Relaxed structures from a DFT study of H on Se's site in free-standing monolayer 2H-WSe2

They can include metastable forms and reference structures, such as a clean host or a free molecule. Learned potentials proposed many of the starting structures, and made any amorphous part.

A slab (HSe71W36, charge +2, net moment 1 μB), relaxed in r2SCAN+rVV10:
108
Lattice="19.7951 0 0 -9.8975 17.143 0 0 0 19" pbc="T T F"
Se -0.001 1.904 7.726
Se 3.289 1.928 7.864
Se 6.595 1.91 7.921
Se 9.896 1.909 7.931
Se 13.202 1.915 7.917
Se 16.506 1.926 7.856
Se -1.664 4.745 7.86
Se 1.666 4.739 7.864
Se 4.949 4.761 7.915
Se 8.249 4.766 7.936
Se 11.548 4.762 7.934
Se 14.841 4.763 7.918
Se -3.302 7.61 7.916
Se -0.003 7.612 7.903
Se 3.305 7.612 7.921
Se 6.603 7.615 7.936
Se 9.895 7.618 7.941
Se 13.195 7.62 7.935
Se -4.956 10.472 7.93
Se -1.651 10.474 7.922
Se 1.655 10.471 7.92
Se 4.951 10.472 7.931
Se 8.25 10.475 7.934
Se 11.547 10.472 7.935
Se -6.605 13.334 7.916
Se -3.301 13.33 7.922
Se -0.002 13.332 7.922
Se 3.304 13.334 7.919
Se 6.609 13.33 7.918
Se 9.896 13.329 7.916
Se -8.269 16.185 7.862
Se -4.955 16.191 7.9
Se -1.65 16.197 7.921
Se 1.653 16.192 7.92
Se 4.953 16.193 7.906
Se 8.274 16.188 7.858
W 3.26 0.025 9.533
W 16.544 0.025 9.531
W 0 0.086 9.474
W -1.576 2.814 9.472
W 1.569 2.81 9.481
W 0.004 5.663 9.533
W 6.581 0 9.579
W 9.902 0 9.591
W 13.207 0.011 9.579
W 4.924 2.857 9.576
W 8.24 2.861 9.597
W 11.555 2.855 9.597
W 14.878 2.852 9.573
W -3.287 5.692 9.574
W 3.286 5.69 9.575
W 6.587 5.706 9.599
W 9.902 5.711 9.606
W 13.2 5.713 9.598
W -4.94 8.562 9.596
W -1.651 8.557 9.579
W 1.644 8.555 9.58
W 4.95 8.562 9.597
W 8.246 8.575 9.606
W 11.546 8.568 9.606
W -6.602 11.439 9.596
W -3.304 11.423 9.59
W 0.006 11.422 9.586
W 3.299 11.431 9.591
W 6.602 11.433 9.596
W 9.899 11.434 9.598
W -8.26 14.304 9.574
W -4.96 14.294 9.579
W -1.653 14.293 9.586
W 1.653 14.285 9.586
W 4.963 14.289 9.579
W 8.261 14.314 9.573
H -0.004 1.902 10.407
Se 3.203 1.908 11.197
Se 6.57 1.901 11.249
Se 16.597 1.907 11.197
Se -1.605 4.676 11.193
Se 1.605 4.673 11.198
Se 14.866 4.748 11.249
Se -0.003 7.567 11.225
Se 3.284 7.595 11.248
Se -1.646 10.465 11.249
Se -3.308 13.339 11.249
Se 6.615 13.357 11.249
Se -4.993 16.213 11.227
Se 4.993 16.216 11.221
Se -8.299 16.27 11.193
Se 8.303 16.275 11.197
Se 9.896 1.902 11.26
Se 13.228 1.906 11.25
Se 4.925 4.748 11.255
Se 8.242 4.759 11.268
Se 11.557 4.755 11.269
Se -3.282 7.592 11.252
Se 6.593 7.612 11.268
Se 9.895 7.618 11.274
Se 13.206 7.616 11.268
Se -4.95 10.475 11.261
Se 1.65 10.461 11.252
Se 4.946 10.476 11.26
Se 8.249 10.487 11.269
Se 11.549 10.483 11.267
Se -0.002 13.332 11.251
Se 3.31 13.343 11.252
Se -6.611 13.361 11.251
Se 9.896 13.357 11.251
Se -1.66 16.197 11.251
Se 1.664 16.192 11.251

A slab (HSe71W36, charge +1), relaxed in r2SCAN+rVV10:
108
Lattice="19.7951 0 0 -9.8975 17.143 0 0 0 19" pbc="T T F"
Se 0 1.904 7.726
Se 3.291 1.927 7.863
Se 6.596 1.912 7.921
Se 9.898 1.91 7.933
Se 13.2 1.912 7.921
Se 16.505 1.928 7.864
Se -1.665 4.744 7.863
Se 1.666 4.743 7.864
Se 4.954 4.764 7.919
Se 8.25 4.765 7.937
Se 11.546 4.765 7.937
Se 14.842 4.765 7.919
Se -3.304 7.613 7.92
Se 0 7.615 7.906
Se 3.305 7.612 7.921
Se 6.602 7.619 7.937
Se 9.898 7.619 7.942
Se 13.194 7.619 7.937
Se -4.953 10.473 7.932
Se -1.652 10.474 7.922
Se 1.653 10.474 7.922
Se 4.954 10.473 7.932
Se 8.25 10.473 7.937
Se 11.546 10.473 7.937
Se -6.606 13.332 7.921
Se -3.302 13.332 7.922
Se 0.001 13.333 7.924
Se 3.303 13.332 7.922
Se 6.607 13.332 7.921
Se 9.898 13.327 7.918
Se -8.271 16.186 7.864
Se -4.951 16.192 7.905
Se -1.65 16.194 7.922
Se 1.651 16.194 7.922
Se 4.953 16.192 7.906
Se 8.273 16.186 7.864
W 3.257 0.024 9.533
W 16.54 0.024 9.533
W 0 0.088 9.476
W -1.572 2.813 9.476
W 1.573 2.812 9.476
W 0 5.664 9.533
W 6.587 0.006 9.58
W 9.898 0.002 9.591
W 13.209 0.006 9.58
W 4.922 2.857 9.575
W 8.241 2.858 9.597
W 11.555 2.858 9.597
W 14.874 2.857 9.575
W -3.285 5.692 9.575
W 3.286 5.691 9.575
W 6.594 5.711 9.599
W 9.898 5.714 9.607
W 13.202 5.711 9.598
W -4.945 8.565 9.597
W -1.649 8.558 9.58
W 1.649 8.558 9.58
W 4.946 8.564 9.597
W 8.248 8.571 9.607
W 11.548 8.571 9.607
W -6.602 11.434 9.597
W -3.3 11.427 9.591
W 0.001 11.424 9.587
W 3.301 11.428 9.591
W 6.603 11.434 9.597
W 9.898 11.434 9.598
W -8.26 14.308 9.574
W -4.96 14.293 9.58
W -1.653 14.288 9.587
W 1.655 14.288 9.587
W 4.96 14.293 9.58
W 8.262 14.308 9.575
H 0.003 1.903 10.41
Se 3.202 1.909 11.195
Se 6.57 1.903 11.248
Se 13.226 1.903 11.248
Se 16.594 1.909 11.194
Se -1.605 4.676 11.195
Se 1.605 4.675 11.194
Se -3.284 7.595 11.248
Se 0 7.569 11.223
Se 3.284 7.595 11.248
Se -1.647 10.464 11.25
Se 1.648 10.464 11.25
Se -3.308 13.341 11.25
Se 3.309 13.341 11.25
Se -6.611 13.358 11.248
Se 6.612 13.358 11.248
Se -4.991 16.215 11.224
Se -1.66 16.194 11.25
Se 1.662 16.194 11.25
Se 4.992 16.215 11.223
Se -8.3 16.272 11.194
Se 8.301 16.272 11.194
Se 9.898 1.903 11.26
Se 4.929 4.75 11.251
Se 8.242 4.757 11.268
Se 11.554 4.757 11.267
Se 14.867 4.751 11.25
Se 6.592 7.615 11.268
Se 9.898 7.619 11.274
Se 13.204 7.615 11.267
Se -4.947 10.477 11.259
Se 4.948 10.477 11.259
Se 8.248 10.484 11.268
Se 11.548 10.484 11.267
Se 0.001 13.333 11.25
Se 9.898 13.356 11.251

A slab (HSe71W36, charge +1, net moment 2 μB), relaxed in r2SCAN+rVV10:
108
Lattice="19.7951 0 0 -9.8975 17.143 0 0 0 19" pbc="T T F"
Se -0.023 1.918 7.742
Se 16.448 1.897 7.793
Se -1.667 4.807 7.793
Se 3.299 1.915 7.85
Se 6.592 1.909 7.904
Se 9.885 1.909 7.909
Se 13.179 1.909 7.888
Se 1.655 4.726 7.87
Se 4.94 4.763 7.911
Se 8.239 4.768 7.92
Se 11.53 4.766 7.908
Se 14.824 4.774 7.875
Se -3.312 7.632 7.888
Se 0.002 7.621 7.89
Se 3.3 7.608 7.915
Se 6.592 7.618 7.929
Se 9.884 7.627 7.924
Se 13.185 7.631 7.908
Se -4.959 10.484 7.909
Se -1.648 10.48 7.904
Se 1.654 10.472 7.915
Se 4.949 10.476 7.929
Se 8.245 10.482 7.929
Se 11.537 10.481 7.92
Se -6.605 13.337 7.904
Se -3.298 13.329 7.904
Se 0.001 13.332 7.909
Se 3.305 13.331 7.915
Se 6.608 13.338 7.914
Se 9.892 13.34 7.911
Se -8.257 16.186 7.851
Se -4.94 16.185 7.88
Se -1.645 16.192 7.904
Se 1.647 16.187 7.904
Se 4.947 16.188 7.889
Se 8.282 16.204 7.87
W 18.116 2.873 9.382
W 3.283 0.009 9.521
W 16.521 0.03 9.516
W 0.067 0.101 9.486
W 1.596 2.748 9.486
W 14.858 2.857 9.526
W -3.293 5.703 9.526
W -0.013 5.677 9.516
W 6.591 -0.002 9.562
W 9.9 0.003 9.572
W 13.2 0.008 9.557
W 4.924 2.849 9.564
W 8.235 2.858 9.579
W 11.542 2.856 9.569
W 3.274 5.687 9.567
W 6.585 5.706 9.588
W 9.892 5.718 9.585
W 13.188 5.719 9.563
W -4.951 8.575 9.569
W -1.656 8.564 9.557
W 1.645 8.556 9.572
W 4.94 8.565 9.592
W 8.239 8.577 9.595
W 11.541 8.574 9.585
W -6.606 11.439 9.578
W -3.301 11.424 9.572
W 0.001 11.427 9.575
W 3.296 11.43 9.586
W 6.6 11.439 9.592
W 9.898 11.444 9.588
W -8.253 14.311 9.564
W -4.951 14.292 9.562
W -1.653 14.287 9.57
W 1.652 14.285 9.575
W 4.96 14.297 9.572
W 8.259 14.321 9.567
H 0.372 1.69 10.49
Se 3.232 1.883 11.203
Se 6.574 1.898 11.233
Se 9.894 1.906 11.24
Se 13.223 1.914 11.217
Se 16.579 1.93 11.156
Se 1.587 4.648 11.176
Se -1.63 4.677 11.156
Se 4.918 4.745 11.24
Se 11.551 4.758 11.239
Se 14.859 4.754 11.201
Se -3.295 7.591 11.217
Se -0.012 7.572 11.209
Se 3.277 7.589 11.244
Se 13.201 7.617 11.239
Se -4.952 10.478 11.24
Se -1.65 10.463 11.234
Se 1.643 10.462 11.243
Se -3.306 13.335 11.233
Se -0.003 13.335 11.239
Se 3.308 13.346 11.243
Se -6.604 13.357 11.233
Se 6.613 13.367 11.244
Se 9.897 13.368 11.24
Se -4.973 16.204 11.213
Se -1.654 16.195 11.233
Se 1.66 16.197 11.234
Se 4.983 16.224 11.209
Se -8.263 16.259 11.203
Se 8.315 16.301 11.176
Se 8.24 4.758 11.251
Se 6.587 7.612 11.258
Se 9.893 7.622 11.256
Se 4.943 10.479 11.254
Se 8.248 10.489 11.258
Se 11.546 10.484 11.251

A slab (HSe71W36, net moment 1 μB), relaxed in r2SCAN+rVV10:
108
Lattice="19.7951 0 0 -9.8975 17.143 0 0 0 19" pbc="T T F"
Se 0 1.884 7.741
Se -8.224 16.155 7.804
Se 8.225 16.156 7.805
Se 3.273 1.928 7.873
Se 6.588 1.912 7.919
Se 9.898 1.911 7.933
Se 13.208 1.912 7.919
Se 16.522 1.929 7.873
Se -1.658 4.759 7.852
Se 1.658 4.757 7.853
Se 4.947 4.759 7.914
Se 8.246 4.758 7.932
Se 11.549 4.758 7.932
Se 14.849 4.76 7.914
Se -3.302 7.614 7.907
Se 0 7.634 7.885
Se 3.302 7.614 7.907
Se 6.598 7.611 7.923
Se 9.898 7.609 7.929
Se 13.197 7.611 7.923
Se -4.947 10.469 7.913
Se -1.651 10.482 7.906
Se 1.652 10.482 7.907
Se 4.948 10.469 7.914
Se 8.246 10.462 7.912
Se 11.55 10.462 7.912
Se -6.592 13.318 7.891
Se -3.297 13.336 7.907
Se 0.001 13.341 7.913
Se 3.298 13.336 7.908
Se 6.592 13.319 7.892
Se 9.898 13.313 7.881
Se -4.946 16.196 7.893
Se -1.649 16.199 7.918
Se 1.65 16.199 7.918
Se 4.948 16.196 7.894
W 9.9 17.128 9.394
W 3.258 0.008 9.518
W 16.538 0.01 9.519
W -1.53 2.866 9.485
W 1.529 2.863 9.486
W 0 5.698 9.522
W -8.252 14.295 9.53
W 8.253 14.295 9.531
W 6.585 0.004 9.574
W 9.898 0.002 9.588
W 13.211 0.005 9.575
W 4.912 2.856 9.569
W 8.236 2.855 9.594
W 11.56 2.855 9.594
W 14.883 2.856 9.569
W -3.278 5.699 9.565
W 3.278 5.698 9.565
W 6.588 5.709 9.59
W 9.898 5.709 9.598
W 13.207 5.709 9.59
W -4.944 8.565 9.581
W -1.648 8.569 9.564
W 1.649 8.569 9.564
W 4.944 8.565 9.581
W 8.246 8.566 9.588
W 11.55 8.566 9.588
W -6.599 11.428 9.572
W -3.3 11.431 9.574
W 0 11.43 9.573
W 3.301 11.431 9.574
W 6.6 11.428 9.573
W 9.898 11.424 9.567
W -4.958 14.29 9.56
W -1.653 14.29 9.577
W 1.654 14.29 9.578
W 4.959 14.29 9.561
H -0.003 2.322 10.482
Se 3.171 1.909 11.176
Se 6.559 1.902 11.244
Se 13.236 1.902 11.244
Se 16.624 1.911 11.176
Se -1.596 4.715 11.203
Se 1.595 4.714 11.202
Se 4.919 4.749 11.242
Se 14.876 4.75 11.241
Se -3.283 7.604 11.234
Se 0 7.595 11.212
Se 3.283 7.604 11.234
Se -4.948 10.478 11.24
Se -1.649 10.472 11.234
Se 1.649 10.472 11.234
Se 4.949 10.478 11.24
Se 8.25 10.483 11.241
Se 11.546 10.483 11.241
Se -3.312 13.342 11.235
Se 0 13.335 11.239
Se 3.313 13.342 11.235
Se -6.617 13.353 11.22
Se 6.618 13.354 11.22
Se 9.898 13.352 11.205
Se -8.311 16.25 11.16
Se -4.995 16.208 11.21
Se -1.663 16.194 11.244
Se 1.663 16.194 11.244
Se 4.997 16.209 11.211
Se 8.314 16.251 11.159
Se 9.898 1.903 11.255
Se 8.238 4.757 11.259
Se 11.558 4.758 11.259
Se 6.59 7.616 11.252
Se 9.898 7.619 11.256
Se 13.206 7.617 11.252

A slab (HSe71W36, net moment 1 μB), relaxed in r2SCAN+rVV10:
108
Lattice="19.7951 0 0 -9.8975 17.143 0 0 0 19" pbc="T T F"
Se 0.015 1.91 7.722
Se 3.323 1.908 7.841
Se 1.666 4.786 7.836
Se 6.607 1.908 7.918
Se 9.903 1.908 7.937
Se 13.202 1.911 7.928
Se 16.5 1.918 7.866
Se -1.655 4.728 7.889
Se 4.963 4.769 7.907
Se 8.258 4.765 7.937
Se 11.553 4.764 7.945
Se 14.85 4.761 7.931
Se -3.3 7.607 7.934
Se -0.004 7.62 7.909
Se 3.308 7.625 7.917
Se 6.607 7.625 7.936
Se -4.953 10.472 7.949
Se -1.655 10.473 7.935
Se 1.649 10.476 7.927
Se 4.954 10.478 7.935
Se 8.254 10.477 7.943
Se -6.607 13.336 7.933
Se -3.305 13.33 7.936
Se -0.005 13.331 7.932
Se 3.297 13.329 7.925
Se 6.605 13.331 7.925
Se 9.899 13.332 7.928
Se -8.277 16.198 7.885
Se -4.952 16.188 7.911
Se -1.651 16.19 7.929
Se 1.645 16.191 7.926
Se 4.939 16.185 7.902
Se 8.256 16.18 7.858
Se 9.905 7.621 7.95
Se 13.2 7.618 7.951
Se 11.549 10.477 7.95
W 1.619 2.853 9.432
W 3.27 0.029 9.537
W 16.518 0.009 9.534
W 19.725 0.103 9.482
W -1.577 2.745 9.49
W 0.014 5.677 9.535
W 6.587 0.005 9.582
W 9.896 0 9.595
W 13.203 0.001 9.582
W 14.878 2.848 9.582
W 4.931 2.858 9.559
W 8.245 2.857 9.597
W 11.557 2.856 9.602
W -3.281 5.686 9.584
W 3.291 5.699 9.558
W 6.599 5.714 9.593
W 9.902 5.713 9.611
W 13.207 5.707 9.609
W -4.94 8.562 9.611
W -1.646 8.558 9.591
W 1.649 8.56 9.581
W 4.948 8.568 9.595
W 8.251 8.574 9.61
W 11.552 8.572 9.617
W -6.601 11.439 9.61
W -3.3 11.428 9.605
W -0.001 11.424 9.596
W 3.299 11.427 9.594
W 6.602 11.435 9.6
W 9.897 11.438 9.607
W -8.263 14.312 9.581
W -4.96 14.295 9.591
W -1.654 14.287 9.596
W 1.65 14.286 9.592
W 4.953 14.289 9.581
W 8.255 14.314 9.579
H -0.013 1.887 10.383
Se 3.205 1.927 11.182
Se 6.568 1.909 11.244
Se 16.586 1.882 11.214
Se -1.59 4.647 11.186
Se 1.621 4.678 11.187
Se 4.929 4.751 11.235
Se 0.006 7.57 11.229
Se 3.288 7.592 11.243
Se 6.608 13.359 11.25
Se -4.991 16.22 11.23
Se 4.978 16.206 11.227
Se -8.324 16.295 11.183
Se 8.272 16.272 11.215
Se 9.897 1.903 11.262
Se 13.226 1.899 11.252
Se 14.876 4.742 11.259
Se 8.241 4.758 11.265
Se 11.556 4.755 11.273
Se -3.277 7.587 11.261
Se 6.592 7.614 11.265
Se 9.898 7.619 11.278
Se 13.207 7.612 11.277
Se -4.947 10.477 11.272
Se -1.646 10.463 11.261
Se 1.649 10.462 11.254
Se 4.947 10.476 11.261
Se 8.247 10.486 11.272
Se 11.547 10.487 11.276
Se -3.309 13.343 11.261
Se 0 13.333 11.258
Se 3.306 13.338 11.253
Se -6.616 13.367 11.26
Se 9.895 13.365 11.256
Se -1.663 16.197 11.255
Se 1.657 16.193 11.254

A slab (HSe71W36, charge +1), relaxed in HSE06:
108
Lattice="19.7233 0 0 -9.8616 17.0809 0 0 0 19" pbc="T T F"
Se -0.001 1.898 7.735
Se 3.279 1.921 7.864
Se 6.572 1.905 7.92
Se 9.862 1.903 7.932
Se 13.151 1.906 7.921
Se 16.444 1.921 7.865
Se -1.66 4.725 7.865
Se 1.66 4.726 7.865
Se 4.936 4.747 7.917
Se 8.22 4.747 7.935
Se 11.504 4.747 7.936
Se 14.788 4.747 7.919
Se -3.293 7.585 7.921
Se -0.001 7.587 7.906
Se 3.292 7.585 7.92
Se 6.578 7.591 7.935
Se 9.862 7.591 7.941
Se 13.145 7.591 7.936
Se -4.936 10.435 7.932
Se -1.647 10.436 7.922
Se 1.646 10.436 7.922
Se 4.935 10.435 7.931
Se 8.22 10.435 7.935
Se 11.503 10.435 7.935
Se -6.583 13.283 7.92
Se -3.291 13.284 7.922
Se 0 13.285 7.924
Se 3.29 13.284 7.922
Se 6.582 13.283 7.92
Se 9.861 13.279 7.918
Se -8.243 16.127 7.865
Se -4.934 16.133 7.905
Se -1.644 16.135 7.922
Se 1.644 16.135 7.922
Se 4.934 16.134 7.906
Se 8.242 16.127 7.865
W 3.245 0.024 9.531
W 16.478 0.024 9.532
W -0.001 0.084 9.475
W -1.571 2.805 9.476
W 1.57 2.805 9.475
W 0 5.644 9.532
W 6.563 0.006 9.576
W 9.861 0.002 9.587
W 13.16 0.006 9.576
W 4.904 2.847 9.571
W 8.21 2.848 9.592
W 11.513 2.848 9.593
W 14.818 2.846 9.572
W -3.274 5.671 9.572
W 3.274 5.671 9.571
W 6.569 5.69 9.594
W 9.861 5.693 9.602
W 13.154 5.691 9.594
W -4.928 8.533 9.593
W -1.644 8.527 9.576
W 1.643 8.527 9.576
W 4.928 8.533 9.592
W 8.217 8.541 9.601
W 11.505 8.541 9.602
W -6.579 11.393 9.593
W -3.289 11.386 9.587
W 0 11.382 9.583
W 3.289 11.386 9.587
W 6.579 11.393 9.592
W 9.861 11.393 9.594
W -4.942 14.241 9.576
W -1.648 14.236 9.583
W 1.648 14.236 9.583
W 4.942 14.241 9.576
W -8.232 14.257 9.571
W 8.231 14.256 9.571
H 0 1.897 10.414
Se 3.194 1.902 11.19
Se 6.547 1.897 11.241
Se 13.176 1.897 11.242
Se 16.528 1.901 11.191
Se -1.6 4.663 11.191
Se 1.601 4.662 11.19
Se 4.912 4.734 11.243
Se 14.811 4.734 11.244
Se 0 7.544 11.217
Se -3.273 7.568 11.242
Se 3.273 7.568 11.241
Se -1.642 10.427 11.243
Se 1.641 10.426 11.242
Se -6.588 13.309 11.241
Se -3.297 13.293 11.242
Se 0 13.285 11.243
Se 3.296 13.292 11.243
Se 6.587 13.309 11.241
Se 9.861 13.307 11.244
Se -1.655 16.136 11.242
Se 1.654 16.136 11.243
Se -8.268 16.211 11.19
Se -4.972 16.156 11.217
Se 4.972 16.155 11.217
Se 8.268 16.21 11.19
Se 9.861 1.897 11.251
Se 8.211 4.741 11.259
Se 11.511 4.741 11.26
Se 6.568 7.587 11.259
Se 9.861 7.591 11.265
Se 13.155 7.588 11.26
Se -4.93 10.439 11.252
Se 4.93 10.439 11.251
Se 8.218 10.446 11.259
Se 11.505 10.446 11.259

A slab (HSe71W36, net moment 1 μB), relaxed in HSE06:
108
Lattice="19.7233 0 0 -9.8616 17.0809 0 0 0 19" pbc="T T F"
Se 0 1.879 7.748
Se -8.19 16.097 7.805
Se 8.191 16.097 7.805
Se 3.263 1.922 7.874
Se 6.565 1.906 7.92
Se 9.862 1.904 7.933
Se 13.159 1.906 7.92
Se 16.461 1.922 7.875
Se -1.653 4.74 7.852
Se 1.653 4.74 7.852
Se 4.93 4.743 7.914
Se 8.217 4.742 7.932
Se 11.507 4.742 7.933
Se 14.794 4.743 7.914
Se -3.29 7.587 7.907
Se 0 7.607 7.884
Se 3.29 7.587 7.906
Se 6.574 7.584 7.923
Se 9.862 7.582 7.928
Se 13.149 7.584 7.923
Se -4.929 10.431 7.913
Se -1.645 10.445 7.906
Se 1.645 10.445 7.906
Se 4.93 10.432 7.913
Se 8.216 10.424 7.911
Se 11.508 10.424 7.911
Se -6.567 13.27 7.891
Se -3.285 13.288 7.908
Se 0 13.293 7.914
Se 3.285 13.288 7.908
Se 6.567 13.271 7.891
Se 9.862 13.265 7.881
Se -4.927 16.138 7.894
Se -1.643 16.14 7.919
Se 1.644 16.14 7.919
Se 4.928 16.138 7.895
W 9.863 17.06 9.391
W 3.249 0.011 9.517
W 16.475 0.011 9.518
W -1.529 2.857 9.483
W 1.529 2.857 9.483
W 0 5.679 9.517
W -8.221 14.242 9.527
W 8.221 14.242 9.527
W 6.562 0.005 9.572
W 9.862 0.002 9.586
W 13.162 0.005 9.573
W 4.896 2.846 9.566
W 8.207 2.845 9.591
W 11.517 2.845 9.592
W 14.827 2.847 9.567
W -3.267 5.678 9.562
W 3.267 5.678 9.561
W 6.565 5.689 9.586
W 9.862 5.689 9.594
W 13.159 5.689 9.587
W -4.926 8.534 9.577
W -1.642 8.538 9.559
W 1.642 8.538 9.559
W 4.926 8.534 9.577
W 8.216 8.536 9.584
W 11.508 8.536 9.584
W -6.575 11.387 9.568
W -3.288 11.389 9.57
W 0 11.389 9.569
W 3.288 11.39 9.57
W 6.576 11.387 9.568
W 9.862 11.383 9.562
W -4.94 14.238 9.557
W -1.647 14.239 9.575
W 1.648 14.238 9.575
W 4.94 14.238 9.558
H 0 2.339 10.491
Se 3.165 1.904 11.171
Se 6.537 1.896 11.238
Se 9.862 1.897 11.249
Se 13.186 1.896 11.239
Se 16.558 1.904 11.172
Se -1.59 4.701 11.196
Se 1.59 4.7 11.195
Se 4.902 4.734 11.234
Se 14.821 4.734 11.235
Se -3.271 7.577 11.226
Se 0 7.568 11.204
Se 3.271 7.577 11.226
Se 6.566 7.59 11.245
Se 9.862 7.592 11.249
Se 13.158 7.59 11.245
Se -4.931 10.44 11.233
Se -1.643 10.434 11.227
Se 1.643 10.434 11.227
Se 4.931 10.44 11.233
Se 8.22 10.446 11.234
Se 11.504 10.446 11.234
Se -6.593 13.304 11.213
Se -3.3 13.293 11.228
Se 0 13.287 11.233
Se 3.3 13.293 11.228
Se 6.594 13.304 11.213
Se 9.862 13.304 11.198
Se -4.976 16.149 11.205
Se -1.656 16.135 11.238
Se 1.657 16.135 11.238
Se 4.977 16.149 11.205
Se -8.28 16.187 11.153
Se 8.282 16.188 11.154
Se 8.208 4.742 11.252
Se 11.515 4.742 11.252

A slab (HSe71W36, net moment 1 μB), relaxed in HSE06:
108
Lattice="19.7233 0 0 -9.8616 17.0809 0 0 0 19" pbc="T T F"
Se 0.02 1.91 7.748
Se 3.335 1.894 7.805
Se 1.663 4.788 7.805
Se 6.594 1.901 7.892
Se 9.871 1.902 7.913
Se 13.154 1.905 7.906
Se 16.438 1.91 7.852
Se -1.649 4.713 7.875
Se 14.798 4.747 7.914
Se 4.951 4.756 7.881
Se 8.234 4.751 7.912
Se 11.515 4.75 7.923
Se -3.286 7.581 7.92
Se -0.004 7.593 7.895
Se 3.299 7.607 7.892
Se 6.588 7.602 7.912
Se 9.873 7.598 7.928
Se 13.155 7.594 7.932
Se -4.933 10.437 7.933
Se -1.648 10.436 7.919
Se 1.643 10.44 7.908
Se 4.939 10.445 7.913
Se 8.228 10.444 7.923
Se 11.51 10.443 7.932
Se -6.583 13.292 7.92
Se -3.292 13.282 7.919
Se -0.004 13.283 7.914
Se 3.285 13.282 7.906
Se 6.583 13.287 7.906
Se 9.866 13.289 7.914
Se -8.248 16.144 7.875
Se -4.932 16.128 7.895
Se -1.642 16.131 7.908
Se 1.64 16.132 7.906
Se 4.92 16.126 7.884
Se 8.23 16.128 7.852
W 1.665 2.859 9.391
W 3.261 0.03 9.518
W 16.452 0.009 9.517
W 19.66 0.097 9.483
W 18.132 2.744 9.483
W 4.925 2.847 9.527
W 0.013 5.656 9.518
W 3.285 5.689 9.527
W 6.569 0.008 9.558
W 9.862 0.001 9.57
W 13.154 0.002 9.559
W 8.221 2.85 9.569
W 11.516 2.848 9.577
W 14.819 2.839 9.561
W -3.266 5.665 9.567
W 6.581 5.698 9.563
W 9.87 5.696 9.584
W 13.161 5.689 9.586
W -4.921 8.533 9.591
W -1.639 8.529 9.572
W 1.648 8.532 9.558
W 4.935 8.542 9.569
W 8.224 8.547 9.584
W 11.512 8.545 9.594
W -6.576 11.4 9.591
W -3.286 11.388 9.586
W 0.001 11.384 9.575
W 3.289 11.387 9.57
W 6.58 11.397 9.577
W 9.864 11.4 9.586
W -4.938 14.244 9.572
W -1.646 14.237 9.575
W 1.645 14.235 9.569
W 4.935 14.238 9.559
W -8.233 14.267 9.567
W 8.224 14.261 9.561
H -0.386 1.675 10.494
Se 3.21 1.926 11.154
Se 6.551 1.907 11.214
Se 9.863 1.898 11.233
Se 13.173 1.893 11.226
Se 16.504 1.875 11.195
Se -1.584 4.637 11.171
Se 1.629 4.664 11.154
Se 4.917 4.737 11.198
Se 8.214 4.744 11.234
Se 11.514 4.74 11.245
Se 14.819 4.727 11.234
Se 0.011 7.545 11.205
Se -3.264 7.561 11.238
Se 3.283 7.567 11.214
Se 6.572 7.589 11.234
Se 9.864 7.593 11.249
Se -4.927 10.44 11.249
Se -1.637 10.428 11.238
Se 1.646 10.425 11.228
Se 4.932 10.44 11.232
Se 8.218 10.449 11.245
Se -6.589 13.321 11.238
Se -3.293 13.297 11.238
Se 0.002 13.286 11.233
Se 3.294 13.29 11.227
Se 6.582 13.309 11.226
Se 9.859 13.317 11.234
Se -1.654 16.141 11.228
Se 1.651 16.135 11.227
Se 4.955 16.146 11.203
Se -8.282 16.237 11.171
Se -4.966 16.165 11.205
Se 8.232 16.202 11.195
Se 13.16 7.586 11.252
Se 11.506 10.45 11.252
